Relaxed structures from a DFT study of W on Al's site in GaAl7N8 (Cm)

They can include metastable forms and reference structures, such as a clean host or a free molecule. Learned potentials proposed many of the starting structures, and made any amorphous part.

A periodic cell (Al27Ga4N32W, charge -3), relaxed in r2SCAN:
64
Lattice="-5.0094 -6.2314 -5.3961 5.0094 -6.2314 5.3961 -5.0098 -6.2314 5.3975" pbc="T T T"
Al -5.065 -7.818 -2.641
Al -2.547 -6.201 -1.977
N -4.384 -9.367 -1.807
Al -2.492 -9.35 -1.76
N -4.462 -6.233 -1.78
Al -7.549 -9.493 -1.684
N -2.001 -6.228 -0.058
N -1.97 -12.463 0.025
Ga -9.652 -12.437 0.028
Ga -5.027 -9.355 0.031
N -1.914 -9.312 0.024
Al -0.006 -9.322 0.019
N -6.924 -9.216 0.036
Ga -0.059 -6.226 -0.02
N -1.924 -3.11 -0.015
Al -0.04 -3.15 -0.007
W -7.382 -11.395 0.619
Al -2.523 -4.661 0.847
Al -2.381 -10.889 0.95
N -4.397 -7.75 0.914
Al -2.518 -7.761 0.901
N 0.584 -7.778 0.927
N 0.607 -4.662 0.896
N -4.297 -10.897 0.965
N 0.425 -10.769 1
N 0.476 -1.724 0.997
N -1.86 -4.663 2.585
Al -4.983 -14.027 2.716
Al -5 -10.885 2.716
Al -0.014 -10.878 2.745
Al -5.045 -7.811 2.67
N -1.93 -7.742 2.7
Al -0.024 -7.744 2.72
Al 0.017 -4.674 2.683
N -6.867 -14.083 2.76
N -1.926 -14.054 2.783
N -1.914 -10.88 2.789
N -6.845 -10.831 2.822
N -4.512 -6.247 3.42
N 0.702 -6.207 3.547
N -4.439 -15.586 3.613
N -4.381 -12.459 3.568
Al -2.49 -12.474 3.637
N -4.408 -9.32 3.609
Al -2.517 -9.292 3.63
N 0.591 -9.301 3.595
Al 2.497 -9.327 3.591
Al 2.594 -6.221 3.606
Al -2.596 -6.109 3.607
N -1.444 -6.533 5.249
Al -0.004 -12.451 5.415
N -1.91 -12.426 5.44
N -1.998 -9.301 5.445
Ga -0.041 -9.276 5.426
Al 0.35 -6.243 5.402
Al -2.527 -13.992 6.326
Al -2.522 -10.876 6.311
N 0.589 -10.901 6.301
N 0.728 -7.793 6.379
Al 2.611 -7.804 6.352
Al -2.621 -7.715 6.407
N -1.917 -14.012 8.101
N -1.911 -10.878 8.098
Al -0.029 -10.883 8.082

A periodic cell (Al27Ga4N32W, charge -2, atomic moments summing to 3.8 μB), relaxed in r2SCAN:
64
Lattice="-5.0094 -6.2314 -5.3961 5.0094 -6.2314 5.3961 -5.0098 -6.2314 5.3975" pbc="T T T"
Al -5.056 -7.826 -2.664
N -4.415 -9.378 -1.8
Al -2.529 -9.375 -1.757
N -4.473 -6.275 -1.749
Al -2.571 -6.307 -1.723
N -6.975 -9.014 -0.239
Al -5.024 -12.478 0.038
N -1.926 -9.353 0.024
Al -0.01 -9.356 0.023
Ga -0.062 -6.246 0.017
N -1.947 -3.124 0.022
Al -0.045 -3.137 0.02
Ga -0.019 -0.034 0.017
Ga -5.091 -9.424 0.076
N -2.008 -6.292 0.076
Al -2.539 -4.695 0.903
N 0.564 -4.658 0.947
N -4.279 -11.019 0.971
Al -2.422 -10.934 0.95
N 0.387 -10.904 0.952
W -7.385 -10.672 0.978
N -4.428 -7.795 0.961
Al -2.546 -7.84 0.958
N 0.55 -7.814 0.96
N 0.581 -1.624 0.954
N -6.947 -14.056 2.745
Al -5.05 -14.028 2.723
N -1.932 -14.006 2.653
Al -5.024 -10.932 2.715
Al -5.038 -7.817 2.731
N -1.937 -7.822 2.734
Al -0.046 -7.811 2.739
N -1.93 -4.686 2.691
Al -0.038 -4.687 2.732
N -1.922 -10.92 2.781
Al -0.026 -10.929 2.75
N -6.859 -11.011 3.042
Al -2.579 -15.573 3.517
N -4.478 -15.595 3.591
N -4.398 -12.502 3.599
Al -2.512 -12.497 3.644
N -4.434 -9.363 3.632
Al -2.539 -9.363 3.645
N 0.576 -9.361 3.608
Al 2.482 -9.37 3.569
N -4.407 -6.254 3.576
Al -2.513 -6.233 3.644
N 0.568 -6.244 3.613
Al 2.464 -6.232 3.626
Al -0.05 -12.507 5.447
N -1.998 -9.383 5.448
Ga -0.051 -9.368 5.435
N -1.862 -6.425 5.353
N 3.038 -6.263 5.397
N -1.946 -12.443 5.457
N 0.577 -10.966 6.346
Al -2.552 -10.92 6.341
Al -2.538 -7.808 6.341
Al 2.471 -7.799 6.29
Al -2.565 -14.025 6.362
N 0.587 -7.793 6.35
N -1.935 -10.921 8.129
Al -0.037 -10.935 8.125
N -1.914 -13.984 8.153

A periodic cell (Al27Ga4N32W, charge +3), relaxed in HSE06:
64
Lattice="-5.0094 -6.2314 -5.3961 5.0094 -6.2314 5.3961 -5.0098 -6.2314 5.3975" pbc="T T T"
Al -5.018 -7.788 -2.692
Al -2.483 -9.361 -1.81
N -4.389 -9.343 -1.842
N -4.417 -6.231 -1.798
Al -2.54 -6.307 -1.745
Ga -0.055 -0.093 -0.057
N -1.966 -12.457 0.002
N -6.924 -12.449 0.011
N -6.971 -9.357 0.01
N -1.909 -9.351 0.005
Ga -4.889 -9.322 -0.017
N -1.951 -6.229 0.009
Ga -0.003 -6.217 0.006
N -1.9 -3.114 0.013
Al 0.004 -3.132 0.009
W -7.479 -10.897 0.913
N -4.428 -10.934 0.92
Al -2.5 -10.9 0.911
N 0.685 -10.878 0.922
N -4.396 -7.756 0.922
Al -2.493 -7.788 0.915
N 0.613 -7.823 0.921
Al -2.507 -4.668 0.901
N 0.617 -4.645 0.923
N 0.61 -1.584 0.923
N -6.909 -14.015 2.703
Al -5.007 -14.012 2.698
N -1.901 -14.019 2.707
N -6.915 -10.904 2.693
Al -4.906 -10.903 2.728
N -1.906 -10.901 2.699
Al -5.008 -7.794 2.697
N -1.898 -7.797 2.705
Al -0.002 -7.792 2.703
N -1.899 -4.668 2.707
Al 0.006 -4.673 2.694
Al -0.036 -10.904 2.789
Al -2.538 -15.57 3.506
Al -2.511 -6.238 3.506
N -4.418 -15.578 3.599
N -4.393 -12.465 3.567
Al -2.493 -12.467 3.603
N -4.423 -9.343 3.602
Al -2.515 -9.34 3.598
N 0.625 -9.348 3.561
N -4.388 -6.23 3.561
N 0.588 -6.233 3.593
Al 2.494 -6.213 3.582
Al 2.495 -9.268 3.656
Al -5.044 -15.506 5.356
N -1.9 -12.462 5.394
Al 0.002 -12.455 5.412
Ga -0.005 -9.355 5.409
N -1.951 -9.348 5.389
Al 0.106 -6.252 5.383
Al -2.527 -13.933 6.34
Al -2.502 -10.908 6.299
N 0.614 -10.934 6.321
Al -2.527 -7.869 6.34
N 0.61 -7.763 6.318
Al 2.506 -7.796 6.313
N -1.9 -14.013 8.101
N -1.901 -10.907 8.093
Al -0.01 -10.904 8.089

A periodic cell (Al27Ga4N32W, charge +2, net moment 1 μB), relaxed in HSE06:
64
Lattice="-5.0094 -6.2314 -5.3961 5.0094 -6.2314 5.3961 -5.0098 -6.2314 5.3975" pbc="T T T"
Al -5.016 -7.786 -2.698
Al -2.483 -9.361 -1.809
N -4.388 -9.344 -1.844
N -4.428 -6.231 -1.798
Al -2.544 -6.299 -1.746
N -1.968 -12.456 -0.002
N -1.915 -9.353 0.006
N -6.982 -9.297 -0.048
Ga -4.926 -9.312 -0.022
Al -0.024 -9.304 -0.021
N -1.954 -6.239 0.017
Ga -0.007 -6.221 0.005
N -1.898 -3.117 0.017
Al 0.006 -3.119 0.011
W -7.413 -10.865 0.912
N -4.461 -10.931 0.922
Al -2.516 -10.902 0.907
N 0.657 -10.866 0.922
N -4.398 -7.754 0.924
Al -2.496 -7.794 0.919
N 0.611 -7.818 0.919
Al -2.505 -4.675 0.907
N 0.612 -4.642 0.922
N 0.607 -1.577 0.92
N -6.915 -14.02 2.703
Al -5.013 -14.014 2.698
N -1.9 -14.014 2.695
Al -4.936 -10.906 2.743
N -1.909 -10.9 2.694
Al -0.021 -10.896 2.746
Al -5.006 -7.792 2.704
N -1.895 -7.801 2.706
Al 0.003 -7.794 2.701
N -1.901 -4.673 2.71
Al 0.004 -4.675 2.696
N -6.901 -10.941 2.759
Al -2.545 -15.564 3.505
Al -2.503 -6.246 3.544
N -4.43 -15.577 3.595
N -4.386 -12.469 3.569
Al -2.487 -12.465 3.598
N -4.417 -9.342 3.605
Al -2.51 -9.344 3.6
N 0.627 -9.349 3.565
N -4.387 -6.231 3.564
N 0.598 -6.234 3.586
Al 2.5 -6.223 3.584
Al 2.505 -9.3 3.65
N -1.902 -12.452 5.395
Al 0 -12.452 5.408
N -1.951 -9.353 5.393
Ga -0.005 -9.355 5.407
N -1.873 -6.268 5.395
Al 0.077 -6.265 5.378
Ga 4.98 -6.263 5.368
Al -2.524 -13.94 6.326
Al -2.506 -10.905 6.302
N 0.615 -10.935 6.321
Al -2.523 -7.845 6.321
N 0.618 -7.769 6.32
Al 2.51 -7.792 6.304
N -1.899 -14.026 8.097
N -1.901 -10.912 8.094
Al -0.006 -10.908 8.092

A periodic cell (Al27Ga4N32W, charge +1, net moment 2 μB), relaxed in HSE06:
64
Lattice="-5.0094 -6.2314 -5.3961 5.0094 -6.2314 5.3961 -5.0098 -6.2314 5.3975" pbc="T T T"
Al -5.01 -7.784 -2.701
N -4.378 -9.343 -1.853
Al -2.481 -9.352 -1.808
N -4.429 -6.23 -1.793
Al -2.538 -6.268 -1.748
N -6.947 -9.243 -0.06
N -1.975 -12.455 -0.003
N -1.919 -9.354 0.002
Ga -4.97 -9.293 -0.034
Al -0.006 -9.338 -0.006
N -1.955 -6.237 0.024
Ga -0.009 -6.229 0.004
N -1.902 -3.108 0.028
Al 0.002 -3.115 0.01
W -7.322 -10.912 0.914
N -4.499 -10.932 0.919
Al -2.533 -10.901 0.903
N 0.628 -10.871 0.917
Al -2.498 -7.799 0.911
N 0.605 -7.82 0.918
N -4.391 -7.747 0.928
Al -2.502 -4.669 0.913
N 0.606 -4.644 0.921
N 0.604 -1.58 0.917
N -6.915 -14.007 2.701
Al -5.011 -14.012 2.701
N -1.896 -14.009 2.694
N -1.914 -10.9 2.69
Al -0.007 -10.902 2.709
Al -5.011 -7.792 2.703
N -1.895 -7.809 2.692
Al 0.001 -7.796 2.696
N -1.904 -4.67 2.717
Al 0.002 -4.672 2.699
N -6.88 -10.91 2.837
Al -4.96 -10.904 2.758
Al -2.538 -15.554 3.538
Al -2.51 -6.257 3.541
N -4.43 -15.574 3.593
N -4.376 -12.471 3.572
Al -2.482 -12.461 3.601
N -4.408 -9.336 3.609
Al -2.506 -9.347 3.598
N 0.615 -9.348 3.566
N -4.397 -6.233 3.56
N 0.601 -6.234 3.579
Al 2.502 -6.225 3.583
Al 2.499 -9.311 3.652
N -1.873 -6.341 5.337
Al 0.001 -12.451 5.409
N -1.902 -12.446 5.4
N -1.953 -9.365 5.396
Ga -0.008 -9.357 5.405
Al 0.054 -6.278 5.368
Ga 4.991 -6.235 5.387
Al -2.525 -13.959 6.312
Al -2.509 -10.909 6.305
N 0.618 -10.933 6.323
Al -2.525 -7.845 6.311
N 0.619 -7.771 6.322
Al 2.511 -7.786 6.308
N -1.905 -14.025 8.098
N -1.899 -10.908 8.094
Al -0.003 -10.906 8.096

A periodic cell (Al27Ga4N32W, net moment 3 μB), relaxed in HSE06:
64
Lattice="-5.0094 -6.2314 -5.3961 5.0094 -6.2314 5.3961 -5.0098 -6.2314 5.3975" pbc="T T T"
Al -5.011 -7.786 -2.692
Al -2.487 -9.356 -1.805
N -4.382 -9.349 -1.845
N -4.444 -6.232 -1.779
Al -2.533 -6.247 -1.83
N -6.958 -9.272 -0.051
Ga -5.026 -9.328 -0.016
N -1.925 -9.349 -0.003
N -1.968 -6.241 -0.005
Ga -0.021 -6.227 -0.007
N -1.898 -3.1 0.031
Al 0.008 -3.114 0.009
N -4.443 -10.937 0.924
Al -2.514 -10.896 0.909
N 0.502 -10.849 0.91
N -4.399 -7.76 0.927
Al -2.509 -7.796 0.892
N 0.61 -7.813 0.91
Al -2.502 -4.673 0.893
N 0.608 -4.645 0.915
N 0.597 -1.589 0.921
W -7.514 -11.077 1.019
N -6.884 -14.044 2.722
Al -4.997 -14.016 2.7
N -1.896 -14.008 2.695
Al -4.94 -10.891 2.748
N -1.925 -10.895 2.712
Al -0.029 -10.911 2.726
Al -5.003 -7.787 2.703
N -1.888 -7.81 2.671
Al 0.008 -7.795 2.685
N -1.898 -4.665 2.688
Al 0.003 -4.67 2.693
N -6.824 -10.866 2.883
Al -2.481 -6.248 3.527
N -4.413 -15.576 3.589
Al -2.512 -15.565 3.574
N -4.369 -12.469 3.569
Al -2.479 -12.466 3.613
N -4.393 -9.322 3.614
Al -2.5 -9.329 3.612
N 0.624 -9.349 3.561
Al 2.522 -9.297 3.65
N -4.382 -6.227 3.564
N 0.615 -6.233 3.565
Al 2.507 -6.223 3.575
N -1.819 -6.35 5.275
Al -5.031 -15.543 5.373
Al -0.001 -12.46 5.416
N -1.904 -12.443 5.413
N -1.959 -9.341 5.413
Ga -0.016 -9.346 5.406
Al 0.068 -6.259 5.362
Ga 4.977 -6.253 5.389
N 3.029 -6.227 5.388
Al -2.506 -13.998 6.295
Al -2.506 -10.897 6.305
N 0.615 -10.93 6.319
Al -2.514 -7.76 6.333
N 0.627 -7.766 6.317
Al 2.513 -7.786 6.314
N -1.895 -14.011 8.097
N -1.892 -10.908 8.096
Al 0.006 -10.901 8.097

A periodic cell (Al27Ga4N32W, charge -1), relaxed in HSE06:
64
Lattice="-5.0094 -6.2314 -5.3961 5.0094 -6.2314 5.3961 -5.0098 -6.2314 5.3975" pbc="T T T"
Al -5.022 -7.797 -2.69
Al -2.486 -9.351 -1.794
N -4.38 -9.349 -1.836
Al -2.556 -6.253 -1.759
N -4.447 -6.24 -1.79
N -7.011 -9.125 -0.131
Ga -9.978 -12.426 0.013
N -1.887 -9.355 -0.003
Ga -5.075 -9.342 -0.008
N -1.977 -6.25 0.031
Ga -0.032 -6.225 -0.003
N -1.915 -3.101 0.034
Al -0.013 -3.112 0.005
N -4.397 -10.97 0.949
W -7.014 -10.904 0.913
Al -2.507 -10.903 0.905
N 0.702 -10.858 0.908
N -4.398 -7.767 0.922
Al -2.508 -7.821 0.905
N 0.579 -7.796 0.93
Al -2.514 -4.673 0.908
N 0.583 -4.64 0.931
N 0.587 -1.592 0.927
N -6.926 -14.008 2.703
Al -5.023 -13.996 2.688
N -1.904 -13.998 2.673
Al -4.999 -10.9 2.745
N -1.877 -10.898 2.698
Al 0.045 -10.901 2.665
Al -5.022 -7.814 2.691
N -1.906 -7.814 2.683
Al -0.013 -7.785 2.705
N -1.923 -4.67 2.711
Al -0.016 -4.67 2.726
N -6.864 -10.918 2.952
Al -2.563 -15.539 3.535
N -4.414 -6.24 3.541
N -4.456 -15.57 3.562
N -4.369 -12.472 3.578
Al -2.477 -12.456 3.599
Al -2.499 -9.351 3.6
N -4.395 -9.336 3.616
N 0.603 -9.338 3.57
Al 2.49 -9.331 3.642
Al -2.526 -6.265 3.558
N 0.611 -6.23 3.583
Al 2.506 -6.229 3.592
N -1.869 -6.44 5.286
Al -4.956 -15.589 5.401
Al -0.013 -12.47 5.408
N -1.915 -12.424 5.41
N -1.966 -9.375 5.408
Ga -0.02 -9.346 5.405
Al -0.001 -6.253 5.374
N 3.074 -6.223 5.384
Al -2.551 -13.957 6.301
Al -2.531 -10.904 6.311
N 0.605 -10.938 6.314
Al -2.544 -7.827 6.304
N 0.623 -7.765 6.315
Al 2.51 -7.767 6.296
N -1.916 -14.028 8.096
N -1.91 -10.909 8.094
Al -0.014 -10.908 8.09

A periodic cell (Al27Ga4N32W, charge -2, net moment 5 μB), relaxed in HSE06:
64
Lattice="-5.0094 -6.2314 -5.3961 5.0094 -6.2314 5.3961 -5.0098 -6.2314 5.3975" pbc="T T T"
Al -5.021 -7.79 -2.706
N -4.371 -9.351 -1.88
Al -2.526 -6.213 -1.865
Al -7.522 -9.373 -1.792
Al -2.491 -9.337 -1.83
N -4.45 -6.24 -1.774
Al -2.496 -3.135 -1.849
N -6.85 -9.224 -0.089
Ga -4.961 -9.355 -0.016
N -1.956 -9.291 -0.042
Al -0.05 -9.306 -0.031
N -1.978 -6.23 -0.019
Ga -0.031 -6.224 -0.027
N -1.916 -3.112 -0.013
W -7.767 -10.961 0.898
N -4.311 -10.934 0.909
Al -2.369 -10.894 0.904
N 0.145 -10.847 0.921
N -4.386 -7.75 0.924
Al -2.512 -7.773 0.895
N 0.596 -7.803 0.899
Al -2.507 -4.666 0.873
N 0.606 -4.645 0.894
N 0.587 -1.618 0.905
N -6.894 -14.023 2.697
Al -5.003 -14.01 2.686
N -1.901 -14.025 2.684
Al -4.937 -10.906 2.693
Al -0.045 -10.902 2.74
Al -5.01 -7.801 2.684
N -1.901 -7.789 2.677
Al -0.008 -7.79 2.687
N -1.89 -4.669 2.659
Al 0.003 -4.674 2.675
N -1.951 -10.898 2.771
N -6.767 -10.906 2.856
N -4.398 -6.247 3.526
N 0.625 -6.226 3.548
N -4.428 -15.566 3.577
N -4.361 -12.484 3.561
Al -2.481 -12.485 3.62
N -4.392 -9.324 3.597
Al -2.507 -9.319 3.615
N 0.599 -9.339 3.583
Al -2.484 -6.201 3.612
Al 2.508 -6.237 3.565
N -1.739 -6.377 5.293
N -1.916 -12.457 5.425
Al -0.017 -12.471 5.415
Al -5.027 -9.357 5.373
N -1.972 -9.342 5.422
Ga -0.027 -9.327 5.413
Ga -5.024 -6.258 5.369
N 3.018 -6.268 5.359
Al 0.088 -6.234 5.377
Al -2.509 -14.061 6.3
Al -2.51 -10.905 6.297
N 0.606 -10.932 6.314
N 0.645 -7.768 6.325
Al 2.519 -7.805 6.293
Al -2.511 -7.724 6.306
N -1.893 -14.016 8.09
N -1.892 -10.905 8.089
Al 0.005 -10.904 8.097

A periodic cell (Al27Ga4N32W, charge -3), relaxed in HSE06:
64
Lattice="-5.0094 -6.2314 -5.3961 5.0094 -6.2314 5.3961 -5.0098 -6.2314 5.3975" pbc="T T T"
Al -5.043 -7.84 -2.637
N -4.395 -9.357 -1.767
Al -2.492 -9.357 -1.737
N -4.462 -6.29 -1.744
Al -2.582 -6.269 -1.734
N -1.756 -9.287 -0.026
Al -5.053 -6.302 0.038
Ga -0.086 -6.208 0.015
Al -0.06 -3.153 0.017
N -2.024 -6.248 0.056
N -1.964 -3.124 0.07
Al -5.033 -12.281 0.154
Ga -4.97 -9.637 0.187
W -7.049 -10.853 0.893
Al -2.062 -10.913 0.941
Al -2.509 -7.862 0.91
N -4.411 -7.816 0.92
Al -2.574 -4.69 0.927
N -3.852 -11.005 1.015
N 0.329 -10.943 0.973
N 0.502 -7.708 1.03
N 0.544 -4.646 0.976
N 0.558 -1.662 0.971
Al -5.036 -10.934 2.528
N -6.974 -14.013 2.717
Al -5.08 -13.98 2.682
N -1.934 -14.018 2.713
Al -5.062 -7.865 2.673
N -1.959 -7.843 2.719
N -1.963 -4.685 2.718
Al 0.04 -10.923 2.785
Al -0.071 -7.76 2.785
Al -0.048 -4.667 2.798
N -7.002 -10.922 2.942
N -1.82 -10.917 2.869
N -4.527 -15.582 3.465
Al -2.641 -15.564 3.527
N -4.443 -6.269 3.51
N -4.428 -12.472 3.598
Al -2.534 -12.46 3.628
N -4.466 -9.381 3.625
Al -2.566 -9.392 3.625
N 0.583 -9.317 3.617
Al -2.563 -6.284 3.57
Al 2.443 -6.245 3.649
Al 2.463 -9.333 3.673
N 0.547 -6.217 3.675
N -2.673 -15.473 5.338
N -2.017 -6.422 5.319
Al -4.759 -15.559 5.406
N -2.011 -9.389 5.444
Ga -0.064 -9.323 5.436
Ga -4.955 -6.305 5.387
N 3.144 -6.332 5.358
N -1.952 -12.473 5.451
N 0.545 -10.961 6.308
Al -2.574 -10.928 6.342
Al -2.581 -7.845 6.331
Al 2.463 -7.76 6.317
N 0.574 -7.739 6.322
Al -2.635 -13.967 6.358
N -1.96 -14.034 8.121
N -1.964 -10.935 8.123
Al -0.075 -10.935 8.085

A periodic cell (Al27Ga4N32W, charge -1, net moment 2 μB), relaxed in HSE06:
64
Lattice="-5.0094 -6.2314 -5.3961 5.0094 -6.2314 5.3961 -5.0098 -6.2314 5.3975" pbc="T T T"
Al -5.006 -7.788 -2.69
Al -7.506 -9.356 -1.799
N -4.383 -9.345 -1.847
Al -2.504 -9.331 -1.823
N -4.43 -6.221 -1.777
Al -2.505 -6.219 -1.821
Al -2.479 -3.131 -1.824
Al -4.931 -12.446 0.005
Ga -4.99 -9.376 0.002
N -6.913 -9.338 -0.035
N -1.964 -9.274 -0.03
Al -0.094 -9.198 -0.037
N -1.971 -6.216 0
Ga -0.019 -6.194 -0.003
N -1.901 -3.113 -0.004
Al -0.002 -3.13 -0.001
W -8.009 -10.947 0.895
N -4.307 -10.928 0.924
Al -2.381 -10.881 0.92
N -4.406 -7.764 0.919
Al -2.528 -7.761 0.915
N 0.61 -7.761 0.918
Al -2.506 -4.657 0.9
N 0.621 -4.638 0.919
N 0.617 -1.65 0.937
N 0.163 -10.676 1.037
N -6.897 -14.011 2.701
Al -4.998 -13.999 2.693
N -1.891 -14.016 2.709
N -6.848 -10.924 2.742
Al -4.977 -10.906 2.681
Al -5.012 -7.801 2.687
N -1.888 -7.792 2.694
Al 0.015 -7.776 2.711
N -1.887 -4.666 2.684
Al 0.015 -4.669 2.699
N -1.962 -10.891 2.788
Al -0.095 -10.859 2.86
N -4.371 -6.251 3.498
N -4.419 -15.56 3.601
N -4.386 -12.465 3.573
Al -2.504 -12.476 3.628
N -4.418 -9.336 3.603
Al -2.528 -9.314 3.628
N 0.62 -9.313 3.625
Al -2.46 -6.218 3.62
N 0.642 -6.217 3.584
Al 2.534 -6.228 3.598
N -1.906 -12.47 5.425
Al -0.004 -12.466 5.426
N -1.951 -9.339 5.423
Ga -0.004 -9.307 5.444
Ga -4.91 -6.27 5.375
N -1.761 -6.296 5.351
N 3.121 -6.234 5.391
Al -2.497 -14.056 6.308
Al -2.496 -10.904 6.31
N 0.61 -10.923 6.326
Al 2.552 -7.781 6.301
Al -2.489 -7.736 6.299
N 0.668 -7.745 6.341
N -1.895 -14.02 8.1
N -1.885 -10.898 8.104
Al 0.012 -10.903 8.107

A periodic cell (Al27Ga4N32W, charge -2, net moment 1 μB), relaxed in HSE06:
64
Lattice="-5.0094 -6.2314 -5.3961 5.0094 -6.2314 5.3961 -5.0098 -6.2314 5.3975" pbc="T T T"
Al -5.018 -7.809 -2.691
N -4.372 -9.365 -1.859
Al -2.538 -6.181 -1.932
Al -7.509 -9.383 -1.771
Al -2.493 -9.325 -1.841
Al -2.473 -3.131 -1.835
N -4.461 -6.259 -1.743
N -1.936 -9.277 -0.058
N -1.982 -6.218 -0.052
Al -4.935 -12.436 -0.015
Ga -4.974 -9.392 -0.001
N -6.871 -9.329 -0.031
Al -5.017 -6.254 0.041
Ga -0.035 -6.219 -0.033
N -1.911 -3.123 -0.015
W -8.098 -10.997 0.862
N -4.263 -10.94 0.909
Al -2.309 -10.886 0.912
N -4.386 -7.777 0.916
Al -2.513 -7.765 0.876
N 0.617 -7.779 0.898
Al -2.513 -4.672 0.872
N 0.615 -4.671 0.901
N 0.581 -1.724 0.935
N 0.087 -10.722 1.033
N -6.892 -14.011 2.681
Al -5.004 -13.995 2.665
N -1.903 -14.033 2.705
N -6.817 -10.873 2.732
Al -4.966 -10.902 2.655
Al -5.011 -7.822 2.669
N -1.881 -7.798 2.664
Al 0.018 -7.791 2.688
N -1.888 -4.672 2.656
Al 0.014 -4.68 2.681
N -1.954 -10.9 2.802
Al -0.08 -10.902 2.864
N -4.379 -6.27 3.461
N -4.423 -15.556 3.555
N -4.381 -12.47 3.552
Al -2.502 -12.487 3.625
N -4.404 -9.341 3.594
Al -2.519 -9.314 3.622
N 0.62 -9.328 3.608
Al -2.468 -6.22 3.588
N 0.645 -6.23 3.562
Al 2.535 -6.233 3.583
Al -5.057 -15.465 5.334
N -1.763 -6.287 5.298
N -1.909 -12.469 5.425
Al -5.023 -9.403 5.375
N -1.963 -9.318 5.422
Ga -0.019 -9.305 5.429
Ga -4.909 -6.341 5.358
N 3.122 -6.259 5.37
Al -2.486 -14.071 6.29
Al -2.501 -10.898 6.296
N 0.602 -10.925 6.31
Al 2.548 -7.794 6.294
Al -2.535 -7.665 6.3
N 0.664 -7.741 6.313
N -1.896 -14.02 8.087
N -1.885 -10.902 8.09
Al 0.012 -10.909 8.092

A periodic cell (Al27Ga4N32W, charge -2, net moment 3 μB), relaxed in HSE06:
64
Lattice="-5.0094 -6.2314 -5.3961 5.0094 -6.2314 5.3961 -5.0098 -6.2314 5.3975" pbc="T T T"
Al -5.024 -7.814 -2.697
N -4.386 -9.369 -1.855
Al -2.541 -6.215 -1.875
Al -7.536 -9.382 -1.789
Al -2.506 -9.334 -1.835
N -4.463 -6.248 -1.772
Al -2.482 -3.132 -1.812
N -6.91 -9.271 -0.059
N -1.96 -9.276 -0.05
Al -0.067 -9.244 -0.055
Ga -4.998 -9.385 -0.011
N -1.986 -6.228 -0.03
Ga -0.037 -6.219 -0.032
N -1.911 -3.126 -0.006
W -7.897 -11.064 0.838
N -4.293 -10.932 0.909
Al -2.336 -10.886 0.908
N -4.411 -7.777 0.902
Al -2.533 -7.769 0.894
N 0.604 -7.774 0.896
Al -2.518 -4.674 0.883
N 0.607 -4.67 0.897
N 0.565 -1.709 0.934
N 0.159 -10.67 1.024
N -6.901 -14.02 2.688
Al -5.007 -14.003 2.665
N -1.906 -14.03 2.703
Al -4.966 -10.915 2.669
Al -5.022 -7.822 2.666
N -1.896 -7.789 2.676
Al 0.008 -7.791 2.688
N -1.888 -4.673 2.66
Al 0.01 -4.684 2.68
N -6.825 -10.906 2.787
N -1.956 -10.896 2.787
Al -0.069 -10.888 2.806
N -4.408 -6.274 3.447
N -4.444 -15.56 3.56
N -4.385 -12.478 3.554
Al -2.502 -12.482 3.615
N -4.416 -9.346 3.589
Al -2.524 -9.315 3.617
N 0.621 -9.329 3.602
Al -2.501 -6.201 3.622
N 0.659 -6.233 3.553
Al 2.552 -6.236 3.587
N -1.692 -6.359 5.298
N -1.912 -12.45 5.417
Al -0.012 -12.474 5.419
Al -5.025 -9.391 5.378
N -1.964 -9.325 5.418
Ga -0.017 -9.308 5.419
Ga -4.833 -6.25 5.386
Al 0.13 -6.228 5.378
N 3.138 -6.244 5.375
Al -2.505 -14.03 6.286
Al -2.511 -10.892 6.296
N 0.598 -10.922 6.302
N 0.682 -7.761 6.319
Al 2.568 -7.784 6.294
Al -2.546 -7.697 6.299
N -1.906 -14.034 8.081
N -1.893 -10.901 8.086
Al 0.004 -10.913 8.086

A periodic cell (Al27Ga4N32W, net moment 1 μB), relaxed in HSE06:
64
Lattice="-5.0094 -6.2314 -5.3961 5.0094 -6.2314 5.3961 -5.0098 -6.2314 5.3975" pbc="T T T"
Al -5.016 -7.788 -2.703
N -4.369 -9.345 -1.86
Al -2.476 -9.354 -1.808
N -4.443 -6.237 -1.79
Al -2.55 -6.268 -1.748
N -6.929 -9.177 -0.111
N -1.915 -9.359 0.002
Ga -4.974 -9.286 -0.038
N -1.961 -6.248 0.031
Ga -0.017 -6.231 -0.003
N -1.91 -3.108 0.029
Al -0.008 -3.112 0.008
N -4.498 -10.935 0.921
Al -2.536 -10.906 0.904
N 0.66 -10.869 0.918
W -7.149 -10.838 0.912
Al -2.495 -7.806 0.916
N 0.598 -7.815 0.917
N -4.386 -7.745 0.93
Al -2.505 -4.674 0.912
N 0.596 -4.644 0.921
N 0.591 -1.586 0.919
N -6.919 -14.011 2.701
Al -5.016 -14.007 2.698
N -1.9 -14.007 2.682
N -1.906 -10.902 2.691
Al 0.018 -10.9 2.681
Al -5.018 -7.8 2.702
N -1.897 -7.811 2.692
Al -0.003 -7.795 2.698
N -1.911 -4.674 2.717
Al -0.005 -4.674 2.705
Al -4.99 -10.899 2.763
N -6.873 -10.934 2.909
Al -2.548 -15.551 3.529
N -4.44 -15.574 3.587
N -4.369 -12.472 3.571
Al -2.477 -12.461 3.599
N -4.404 -9.335 3.611
Al -2.503 -9.35 3.6
N 0.605 -9.345 3.572
Al 2.489 -9.337 3.643
Al -2.52 -6.263 3.569
N -4.409 -6.237 3.553
N 0.603 -6.232 3.58
Al 2.501 -6.232 3.59
N -1.88 -6.392 5.321
Ga -4.997 -18.669 5.403
Al -4.994 -15.594 5.407
Al -0.005 -12.452 5.41
N -1.907 -12.438 5.406
N -1.961 -9.373 5.403
Ga -0.016 -9.35 5.408
Al 0.002 -6.275 5.365
N 3.044 -6.224 5.39
Al -2.534 -13.961 6.308
Al -2.519 -10.908 6.308
N 0.614 -10.932 6.321
Al -2.537 -7.83 6.301
N 0.62 -7.766 6.322
Al 2.509 -7.779 6.299
N -1.911 -14.035 8.096
N -1.902 -10.914 8.094
Al -0.005 -10.91 8.096
